Relaxed structures from a DFT study of these cases:
- bis(ethylcyclopentadienyl)ruthenium adsorbed on a full inhibitor layer of ethanol (bound by EtOH → C2H5O* + ½ H2; 6.7 per nm²) on bare W(110)
- the reaction Ru(EtCp)2 → C14H17Ru* + H* (by C-H scission; Ru(EtCp)2 = bis(ethylcyclopentadienyl)ruthenium) at a full inhibitor layer of ethanol (bound by EtOH → C2H5O* + ½ H2; 6.7 per nm²) on bare W(110)
- the reaction [C2H5O]* + Ru(EtCp)2 → EtCp* + [C2H5O]Ru(EtCp) (Ru(EtCp)2 = bis(ethylcyclopentadienyl)ruthenium) at a full inhibitor layer of ethanol (bound by EtOH → C2H5O* + ½ H2; 6.7 per nm²) on bare W(110)
- the reaction Ru(EtCp)2 → Ru(EtCp)* + EtCp* (Ru(EtCp)2 = bis(ethylcyclopentadienyl)ruthenium) at a full inhibitor layer of ethanol (bound by EtOH → C2H5O* + ½ H2; 6.7 per nm²) on bare W(110)
- bis(ethylcyclopentadienyl)ruthenium adsorbed on a full inhibitor layer of ethanol (bound by EtOH → C2H5O* + ½ H2; 6.7 per nm²), less one molecule per cell, on bare W(110)
- the reaction Ru(EtCp)2 → C14H17Ru* + H* (by C-H scission; Ru(EtCp)2 = bis(ethylcyclopentadienyl)ruthenium) at a full inhibitor layer of ethanol (bound by EtOH → C2H5O* + ½ H2; 6.7 per nm²), less one molecule per cell, on bare W(110)
- the reaction [C2H5O]* + Ru(EtCp)2 → EtCp* + [C2H5O]Ru(EtCp) (Ru(EtCp)2 = bis(ethylcyclopentadienyl)ruthenium) at a full inhibitor layer of ethanol (bound by EtOH → C2H5O* + ½ H2; 6.7 per nm²), less one molecule per cell, on bare W(110)

They can include metastable forms and reference structures, such as a clean host or a free molecule. Learned potentials proposed many of the starting structures, and made any amorphous part.

A slab (C32H63O9RuW84), relaxed in r2SCAN+rVV10 with the first 42 atoms held:
189
Lattice="12.9382 0 0 -5.9863 11.47 0 0 0 30" pbc="T T F"
W 3.862 0.273 6
W 11.586 0.819 6
W 6.373 1.365 6
W 1.159 1.912 6
W 8.883 2.458 6
W 3.669 3.004 6
W -1.545 3.55 6
W 6.179 4.096 6
W 0.965 4.643 6
W 8.69 5.189 6
W 3.476 5.735 6
W -1.738 6.281 6
W 5.986 6.827 6
W 0.772 7.374 6
W 8.497 7.92 6
W 3.283 8.466 6
W -1.931 9.012 6
W 5.793 9.558 6
W 0.579 10.104 6
W -4.635 10.651 6
W 3.09 11.197 6
W 0 0 8.235
W 7.724 0.546 8.235
W 2.51 1.092 8.235
W 10.235 1.639 8.235
W 5.021 2.185 8.235
W -0.193 2.731 8.235
W 7.531 3.277 8.235
W 2.317 3.823 8.235
W 10.042 4.37 8.235
W 4.828 4.916 8.235
W -0.386 5.462 8.235
W 7.338 6.008 8.235
W 2.124 6.554 8.235
W -3.09 7.101 8.235
W 4.635 7.647 8.235
W -0.579 8.193 8.235
W 7.145 8.739 8.235
W 1.931 9.285 8.235
W -3.283 9.832 8.235
W 4.441 10.378 8.235
W -0.772 10.924 8.235
W 3.869 0.276 10.486
W 11.563 0.798 10.498
W 6.372 1.371 10.459
W 1.165 1.912 10.467
W 8.89 2.471 10.46
W 3.686 3.019 10.499
W -1.545 3.543 10.48
W 6.19 4.107 10.462
W 0.949 4.633 10.479
W 8.707 5.207 10.475
W 3.472 5.74 10.456
W -1.733 6.286 10.472
W 5.979 6.823 10.456
W 0.759 7.366 10.47
W 8.505 7.926 10.477
W 3.296 8.472 10.479
W -1.934 9.007 10.485
W 5.781 9.542 10.529
W 0.579 10.085 10.467
W -4.641 10.656 10.464
W 3.097 11.189 10.477
W 7.731 0.544 12.53
W 0.058 0.06 12.616
W -0.334 2.695 12.647
W 7.498 3.213 12.624
W 2.374 3.796 12.647
W 9.993 4.42 12.61
W 7.35 6.084 12.59
W 2.148 6.477 12.556
W 7.133 8.706 12.614
W -3.198 9.874 12.637
W 2.412 1.05 12.655
W 10.238 1.597 12.712
W 5.118 2.224 12.674
W -0.436 5.441 12.707
W -3.047 7.177 12.717
W 4.557 7.614 12.697
W -0.538 8.145 12.67
W 1.883 9.322 12.654
W -0.811 10.969 12.675
W 4.844 4.907 12.782
W 4.294 10.34 12.881
H 1.52 5.198 13.724
O 8.249 4.659 14.014
O 6.762 10.155 14.178
O 4.967 0.887 14.3
O 2.524 2.436 14.272
O -0.338 4.003 14.324
O -3.353 8.548 14.342
O 10.241 0.31 14.45
O 0.759 8.68 14.352
O 4.351 8.674 14.455
C 4.91 4.566 14.987
H 8.345 0.813 15.05
H 0.818 6.764 15.129
H -4.522 10.929 15.119
H 6.656 1.577 15.24
H 0.848 1.699 15.199
H 10.74 3.771 15.18
H 5.814 5.165 15.176
H 2.323 7.693 15.24
H 5.2 3.55 15.265
C 1.235 7.753 15.345
H -1.516 8.684 15.281
C 9.206 0.246 15.436
C 1.725 2.307 15.45
C 8.403 5.017 15.409
C 7.511 10.371 15.392
C 5.703 1.098 15.505
C -1.14 3.835 15.48
H 9.426 5.383 15.516
C -2.576 8.851 15.503
H 2.892 10.678 15.543
H 7.734 5.863 15.601
H 3.417 5.989 15.596
H 5.172 7.169 15.568
C 5.036 8.249 15.644
H 0.382 10.538 15.572
H 1.362 3.3 15.724
H 6.03 8.684 15.656
H -2.69 9.921 15.706
H 7.824 9.392 15.754
H -0.891 2.866 15.929
H 8.65 2.973 15.928
H 2.958 4.35 15.883
C 3.812 5.024 15.941
H 12.286 0.557 16.029
H -1.105 5.919 15.971
H 5.144 1.815 16.112
C -0.061 11.276 16.242
H 2.956 0.751 16.289
C 8.127 3.848 16.31
H 7.06 3.633 16.365
C 6.708 11.101 16.432
C -0.898 4.962 16.456
C 2.522 1.712 16.578
H 10.162 1.767 16.638
H -2.826 6.983 16.563
H -0.998 10.869 16.628
C -3.015 8.044 16.708
C 9.634 0.823 16.772
H 0.144 4.973 16.789
C 0.872 8.155 16.758
H 5.881 10.493 16.784
H 3.322 2.39 16.877
H -4.078 8.175 16.918
H -0.207 8.246 16.886
C 4.281 8.582 16.915
H 3.902 9.602 16.897
H 3.445 7.906 17.082
H 1.338 9.096 17.051
H 0.609 11.432 17.091
H 10.284 0.15 17.327
H 8.484 4.059 17.322
H -1.542 4.86 17.334
H 6.341 5.839 17.331
H -5.589 11.331 17.287
H 8.75 1.01 17.386
H 1.877 1.563 17.447
C 4.19 5.224 17.384
H 1.227 7.378 17.441
H -2.456 8.368 17.59
H 4.95 8.481 17.771
C 5.429 5.723 17.896
H 4.465 1.191 18.215
H 6.993 2.126 18.169
H 2.225 4.94 18.413
C 3.257 5.256 18.472
C 4.935 1.785 18.98
C 6.278 2.265 18.964
Ru 4.925 3.983 19.12
C 5.248 6.109 19.261
C 3.895 5.82 19.619
H 2.263 1.832 19.818
H 5.998 6.543 19.905
C 4.319 2.188 20.206
C 6.513 2.956 20.19
H 7.436 3.431 20.487
H 3.442 5.994 20.583
H -2.736 11.137 20.63
C 2.948 1.817 20.67
C 5.307 2.906 20.956
C 2.921 0.436 21.331
H 2.588 2.574 21.373
H 1.915 0.181 21.668
H 5.157 3.339 21.934
H 3.588 0.405 22.194

A slab (C18H45O9W84), relaxed in r2SCAN+rVV10 with the first 42 atoms held:
156
Lattice="12.9382 0 0 -5.9863 11.47 0 0 0 25" pbc="T T F"
W 3.862 0.273 6
W 11.586 0.819 6
W 6.373 1.365 6
W 1.159 1.912 6
W 8.883 2.458 6
W 3.669 3.004 6
W -1.545 3.55 6
W 6.179 4.096 6
W 0.965 4.643 6
W 8.69 5.189 6
W 3.476 5.735 6
W -1.738 6.281 6
W 5.986 6.827 6
W 0.772 7.374 6
W 8.497 7.92 6
W 3.283 8.466 6
W -1.931 9.012 6
W 5.793 9.558 6
W 0.579 10.104 6
W -4.635 10.651 6
W 3.09 11.197 6
W 0 0 8.235
W 7.724 0.546 8.235
W 2.51 1.092 8.235
W 10.235 1.639 8.235
W 5.021 2.185 8.235
W -0.193 2.731 8.235
W 7.531 3.277 8.235
W 2.317 3.823 8.235
W 10.042 4.37 8.235
W 4.828 4.916 8.235
W -0.386 5.462 8.235
W 7.338 6.008 8.235
W 2.124 6.554 8.235
W -3.09 7.101 8.235
W 4.635 7.647 8.235
W -0.579 8.193 8.235
W 7.145 8.739 8.235
W 1.931 9.285 8.235
W -3.283 9.832 8.235
W 4.441 10.378 8.235
W -0.772 10.924 8.235
W 3.86 0.269 10.497
W 11.575 0.807 10.484
W 6.369 1.365 10.454
W 1.163 1.913 10.48
W 8.892 2.47 10.459
W 3.663 3.005 10.495
W -1.542 3.551 10.48
W 6.185 4.104 10.456
W 0.96 4.637 10.481
W 8.711 5.204 10.481
W 3.486 5.754 10.472
W -1.727 6.29 10.477
W 5.991 6.839 10.454
W 0.766 7.365 10.482
W 8.51 7.918 10.47
W 3.285 8.47 10.471
W -1.933 9.009 10.485
W 5.769 9.527 10.516
W 0.568 10.078 10.46
W -4.641 10.655 10.468
W 3.094 11.18 10.473
W 7.71 0.539 12.517
W 0.059 0.065 12.621
W -0.319 2.708 12.648
W 7.482 3.213 12.635
W 9.986 4.425 12.624
W 4.846 4.897 12.59
W 7.341 6.057 12.616
W 2.137 6.468 12.568
W 7.103 8.674 12.585
W -3.23 9.87 12.649
W 2.4 1.04 12.688
W 10.244 1.643 12.687
W 5.113 2.224 12.663
W 2.409 3.823 12.682
W -0.388 5.456 12.701
W -3.062 7.167 12.7
W -0.527 8.151 12.681
W 1.921 9.325 12.671
W 4.325 10.349 12.747
W -0.808 10.947 12.67
W 4.597 7.609 12.889
O 6.365 10.111 14.035
O 8.234 4.594 14.06
O 10.151 0.298 14.33
O 4.941 0.886 14.273
O 2.52 2.438 14.276
O -0.22 4.049 14.306
O -3.415 8.541 14.325
O 0.822 8.681 14.356
O 4.557 7.706 14.818
H 8.17 0.151 14.917
H 1.169 6.752 15.034
H 10.827 3.94 15.104
H 6.686 1.451 15.186
H 0.782 2.045 15.283
C 1.388 7.794 15.338
H 2.471 7.93 15.327
H -1.604 8.679 15.31
H -4.985 10.111 15.312
C 9.184 0.175 15.363
C -1.062 3.939 15.446
C 6.877 9.944 15.382
C 5.676 1.123 15.47
C 1.803 2.37 15.51
C 8.204 4.877 15.48
C -2.673 8.821 15.512
H 6.136 4.309 15.607
H 8.146 5.965 15.564
H 4.463 5.878 15.729
H 6.063 6.625 15.682
H 6.698 8.901 15.654
H -2.811 9.882 15.747
H 0.131 10.522 15.744
H 9.212 2.258 15.802
C 4.996 6.837 15.832
H 3.324 10.665 15.842
H -0.893 2.962 15.913
H 1.764 3.381 15.928
H 9.163 4.562 15.902
H -0.967 6.021 15.906
H 2.562 0.427 15.983
H 12.31 0.445 16.018
H 5.202 1.966 15.981
C 7.056 4.2 16.183
C 9.31 1.315 16.343
H 7.249 3.14 16.322
C -0.256 11.358 16.33
C -0.795 5.067 16.409
H -2.974 6.905 16.446
C 6.261 10.887 16.379
C 2.432 1.395 16.474
H 5.219 10.644 16.572
C -3.144 7.96 16.662
C 0.853 8.059 16.73
H -1.243 11.089 16.712
H 10.28 1.302 16.841
H 3.402 1.738 16.831
H 0.239 5.043 16.759
H -0.235 8.004 16.772
H -4.21 8.109 16.848
H 8.528 1.256 17.103
H 1.164 9.041 17.088
H 6.392 0.051 17.185
H 6.915 4.658 17.166
C 4.755 7.434 17.206
H 1.774 1.263 17.337
H -1.456 5.001 17.278
H 5.316 8.362 17.336
H 6.814 10.807 17.319
H 1.252 7.307 17.415
H 3.697 7.653 17.358
H -2.596 8.217 17.572
H 5.074 6.732 17.98

A slab (C32H63O9RuW84), relaxed in r2SCAN+rVV10 with the first 42 atoms held:
189
Lattice="12.9382 0 0 -5.9863 11.47 0 0 0 30" pbc="T T F"
W 3.862 0.273 6
W 11.586 0.819 6
W 6.373 1.365 6
W 1.159 1.912 6
W 8.883 2.458 6
W 3.669 3.004 6
W -1.545 3.55 6
W 6.179 4.096 6
W 0.965 4.643 6
W 8.69 5.189 6
W 3.476 5.735 6
W -1.738 6.281 6
W 5.986 6.827 6
W 0.772 7.374 6
W 8.497 7.92 6
W 3.283 8.466 6
W -1.931 9.012 6
W 5.793 9.558 6
W 0.579 10.104 6
W -4.635 10.651 6
W 3.09 11.197 6
W 0 0 8.235
W 7.724 0.546 8.235
W 2.51 1.092 8.235
W 10.235 1.639 8.235
W 5.021 2.185 8.235
W -0.193 2.731 8.235
W 7.531 3.277 8.235
W 2.317 3.823 8.235
W 10.042 4.37 8.235
W 4.828 4.916 8.235
W -0.386 5.462 8.235
W 7.338 6.008 8.235
W 2.124 6.554 8.235
W -3.09 7.101 8.235
W 4.635 7.647 8.235
W -0.579 8.193 8.235
W 7.145 8.739 8.235
W 1.931 9.285 8.235
W -3.283 9.832 8.235
W 4.441 10.378 8.235
W -0.772 10.924 8.235
W 6.35 1.363 10.449
W 0.57 10.117 10.433
W 3.844 0.258 10.476
W 11.591 0.809 10.462
W 1.175 1.915 10.492
W 8.871 2.438 10.46
W 3.662 3.019 10.515
W -1.533 3.567 10.464
W 6.186 4.093 10.45
W 0.967 4.647 10.54
W 8.701 5.185 10.457
W 3.474 5.739 10.505
W -1.729 6.281 10.469
W 5.988 6.808 10.459
W 0.779 7.368 10.494
W 8.497 7.926 10.463
W 3.307 8.483 10.475
W -1.932 9.01 10.455
W 5.791 9.551 10.504
W -4.629 10.658 10.49
W 3.082 11.17 10.483
W -0.031 0.11 12.649
W 10.165 1.638 12.554
W 5.088 2.218 12.598
W -0.349 2.734 12.622
W 7.466 3.187 12.636
W 9.981 4.381 12.598
W 7.428 6.03 12.582
W 2.191 6.67 12.645
W -3.012 7.066 12.609
W -0.605 8.242 12.598
W 7.208 8.641 12.645
W -0.873 10.866 12.58
W 7.748 0.585 12.695
W 4.731 7.616 12.716
W 1.886 9.294 12.677
W -3.364 9.847 12.687
W 2.423 1.119 12.751
W 2.318 3.812 12.763
W 4.834 4.864 12.804
W -0.415 5.43 12.807
W 4.491 10.316 12.769
O 4.512 0.814 14.074
O 8.184 4.555 14.065
O 1.396 5.391 14.076
O -1.392 7.072 14.238
O 5.713 11.133 14.342
O -0.642 3.984 14.403
O -4.648 9.386 14.358
H 6.772 0.44 14.456
O 2.289 2.289 14.471
Ru 3.332 8.682 14.596
H 0.595 9.496 14.569
O 4.886 4.899 14.748
H 5.646 7.041 14.788
C 1.674 11.361 14.886
H 10.127 0.86 14.956
H 11.748 1.603 14.99
H 10.462 3.283 14.998
C 1.545 9.894 14.982
C 11.193 0.691 15.204
H 0.996 0.823 15.15
H 5.82 3.175 15.241
H -3.631 7.787 15.168
C -1.727 4.017 15.328
H -2.188 5.008 15.273
H -1.818 8.723 15.336
C 8.048 4.946 15.446
H 7.579 7.781 15.426
C 8.456 8.429 15.414
C 4.676 0.862 15.508
C 1.361 1.807 15.469
H 0.517 2.487 15.461
H 4.085 3.2 15.458
C 1.241 5.794 15.465
C 5.016 7.631 15.471
C -1.25 7.81 15.484
C 4.985 3.796 15.603
H 7.069 5.424 15.552
H 8.814 5.705 15.617
H 0.179 5.933 15.615
H 1.753 6.755 15.554
H -0.2 8.087 15.589
H 5.659 1.274 15.732
H 6.201 9.5 15.728
H -2.402 10.547 15.778
H 3.927 1.546 15.868
H -0.639 10.34 15.953
H 2.748 4.429 16.082
C -1.482 10.996 16.149
C 8.071 0.325 16.177
H 9.089 3.225 16.228
H 3.672 6.047 16.232
C 5.561 8.763 16.175
C 1.976 9.51 16.311
H 7.346 3.123 16.351
C 8.19 3.8 16.415
C 1.783 4.788 16.422
C 4.167 6.969 16.431
H 8.223 1.351 16.461
H 1.124 3.94 16.512
C 11.301 0.34 16.666
H -2.706 6.725 16.707
C -1.328 3.738 16.768
C -1.692 7.122 16.758
H 1.735 8.573 16.8
C -4.339 9.079 16.78
H -4.989 9.951 16.849
C 1.913 1.66 16.885
H -0.849 2.771 16.884
H 4.737 10.921 16.879
H 12.341 0.169 16.956
H 2.403 0.699 17.036
H -3.322 9.391 17
C 2.247 10.709 17.03
C 5.151 4.1 17.088
H -1.024 6.324 17.066
H 2.602 2.455 17.168
H -0.655 4.493 17.162
H -1.565 11.125 17.233
H 10.898 1.158 17.264
H 5.898 4.869 17.278
H 10.718 3.745 17.396
H 8.232 4.193 17.434
H 1.902 5.247 17.408
H -1.675 7.876 17.549
C 5.163 8.695 17.502
H 1.071 1.702 17.582
H 5.462 3.18 17.594
H 4.225 4.433 17.552
H 8.28 8.375 17.551
C 4.283 7.593 17.667
H 5.454 9.39 18.279
C 2.551 10.773 18.492
H 9.071 1.405 18.663
H 3.567 10.405 18.675
H 7.364 1.072 18.945
H 3.405 6.128 18.934
C 3.558 7.213 18.92
H 2.547 7.649 18.914
H 1.897 10.062 19.012
C 8.375 0.688 19.106
H 8.563 0.665 20.18
H 5.275 7.227 20.244
C 4.264 7.638 20.203
H 4.346 8.724 20.269
H 3.72 7.294 21.084
